Relaxed surfaces of VS (P63/mmc)

Miller indices refer to the conventional cell with roughly a = 3.5 Å, c = 5.8 Å. A slab's termination, or an adsorbate's site, needn't be the most stable one. Unless it was free, the lattice is the bulk crystal's, which may come from another functional.

A (10-10) slab (16 S and 16 V atoms), relaxed in r2SCAN with the first 12 atoms held:
32
Lattice="5.8476 0 0 0 6.966 0 0 0 25.8901" pbc="T T F"
V 0 0.094 11.406
V 2.924 0.094 11.406
V 0 3.577 11.406
V 2.924 3.577 11.406
S 4.386 1.818 12.455
S 4.386 5.302 12.455
S 1.462 3.406 13.435
S 1.462 6.889 13.435
V 0 1.648 14.484
V 2.924 1.648 14.484
V 0 5.131 14.484
V 2.924 5.131 14.484
S 1.462 3.36 7.281
S 1.462 6.843 7.281
V 0.124 1.613 8.403
V 2.8 1.613 8.403
V 0.124 5.096 8.403
V 2.8 5.096 8.403
S 4.386 3.383 9.325
S 4.386 6.866 9.325
S 1.462 1.82 10.421
S 1.462 5.303 10.421
S 4.386 3.405 15.469
S 4.386 6.888 15.469
S 1.462 1.841 16.565
S 1.462 5.324 16.565
V 3.047 0.129 17.487
V 5.724 0.129 17.487
V 3.047 3.612 17.487
V 5.724 3.612 17.487
S 4.386 1.865 18.609
S 4.386 5.348 18.609

A (21-30) slab (24 S and 24 V atoms), relaxed in r2SCAN:
48
Lattice="5.8476 0 0 0 9.2959 0 0 0 28.0814" pbc="T T F"
S 4.384 8.631 7.319
S 1.461 4.888 7.868
V 2.931 6.784 8.007
V 5.839 6.789 8.005
S 4.385 2.631 8.419
V 3.063 0.647 8.983
V 5.708 0.647 8.983
S 1.462 8.082 9.383
S 4.387 6.111 9.742
V 0 4.123 9.813
V 2.924 4.124 9.814
S 1.462 2.116 10.239
S 4.385 0.046 10.932
V 0.011 7.355 11.331
V 2.914 7.353 11.331
S 1.461 5.344 11.534
S 4.386 3.507 11.827
V 0.012 1.559 12.237
V 2.912 1.559 12.237
S 1.462 8.845 12.683
S 4.386 6.747 13.206
V 2.925 4.727 13.472
V 5.846 4.726 13.473
S 1.462 2.749 13.874
S 4.385 0.915 14.208
V 0.001 8.234 14.609
V 2.923 8.233 14.609
S 1.462 6.213 14.876
S 4.385 4.115 15.398
V 2.936 2.105 15.845
V 5.835 2.106 15.844
S 1.462 0.158 16.254
S 4.386 7.616 16.547
V 2.934 5.607 16.751
V 5.836 5.606 16.751
S 1.462 3.619 17.149
S 4.386 1.548 17.843
S 1.461 6.85 18.34
V 0 8.837 18.269
V 2.924 8.836 18.268
S 4.385 4.878 18.698
V 0.139 3.018 19.099
V 2.785 3.017 19.099
S 1.462 1.033 19.663
V 0.009 6.172 20.076
V 2.916 6.176 20.074
S 4.387 8.072 20.213
S 1.464 4.329 20.763

A (10-12) slab (24 S and 24 V atoms), relaxed in r2SCAN with the first 16 atoms held:
48
Lattice="6.966 0 0 0 8.4901 0 0 0 25.8341" pbc="T T F"
S 0.077 4.057 11.519
S 3.56 4.057 11.519
V 3.389 1.579 11.857
V 6.872 1.579 11.857
V 1.835 5.824 11.857
V 5.318 5.824 11.857
S 0.077 7.591 12.195
S 3.56 7.591 12.195
S 1.665 1.825 13.639
S 5.148 1.825 13.639
V 3.389 3.592 13.977
V 6.872 3.592 13.977
V 1.835 7.837 13.977
V 5.318 7.837 13.977
S 1.665 5.359 14.315
S 5.148 5.359 14.315
S 0.052 8.469 7.277
S 3.535 8.469 7.277
V 1.828 1.663 7.73
V 5.311 1.663 7.73
S 0.084 3.567 7.825
S 3.567 3.567 7.825
V 3.39 6.053 7.835
V 6.873 6.053 7.835
S 1.66 6.303 9.43
S 5.143 6.303 9.43
V 1.847 3.818 9.671
V 5.33 3.818 9.671
V 3.382 8.108 9.732
V 6.865 8.108 9.732
S 1.655 1.353 10.106
S 5.138 1.353 10.106
S 0.086 8.063 15.728
S 3.569 8.063 15.728
V 1.842 1.309 16.102
V 5.325 1.309 16.102
V 3.378 5.598 16.163
V 6.861 5.598 16.163
S 0.081 3.113 16.404
S 3.564 3.113 16.404
V 1.834 3.363 18
V 5.317 3.363 18
S 1.657 5.849 18.009
S 5.14 5.849 18.009
V 3.397 7.753 18.104
V 6.88 7.753 18.104
S 1.69 0.947 18.557
S 5.173 0.947 18.557
